Relaxed crystal structures

GdPd2Pb (Fm-3m), relaxed in r2SCAN:
{"group": "Fm-3m", "cell": {"a": 6.88}, "sites": [["Gd", "4a", 0, 0, 0], ["Pb", "4b", 0.5, 0.5, 0.5], ["Pd", "8c", 0.25, 0.25, 0.25]]}

GdPd2In (Fm-3m), relaxed in PBE:
{"group": "Fm-3m", "cell": {"a": 6.851}, "sites": [["Gd", "4a", 0, 0, 0], ["In", "4b", 0.5, 0.5, 0.5], ["Pd", "8c", 0.25, 0.25, 0.25]]}

GdRh2Zn (Fm-3m), relaxed in PBE:
{"group": "Fm-3m", "cell": {"a": 6.492}, "sites": [["Gd", "4a", 0, 0, 0], ["Zn", "4b", 0.5, 0.5, 0.5], ["Rh", "8c", 0.25, 0.25, 0.25]]}

GdPd2Hg (Fm-3m), relaxed in PBE:
{"group": "Fm-3m", "cell": {"a": 6.835}, "sites": [["Gd", "4a", 0, 0, 0], ["Hg", "4b", 0.5, 0.5, 0.5], ["Pd", "8c", 0.25, 0.25, 0.25]]}

GdPd2Hg (Fm-3m), relaxed in r2SCAN:
{"group": "Fm-3m", "cell": {"a": 6.775}, "sites": [["Gd", "4a", 0, 0, 0], ["Hg", "4b", 0.5, 0.5, 0.5], ["Pd", "8c", 0.25, 0.25, 0.25]]}
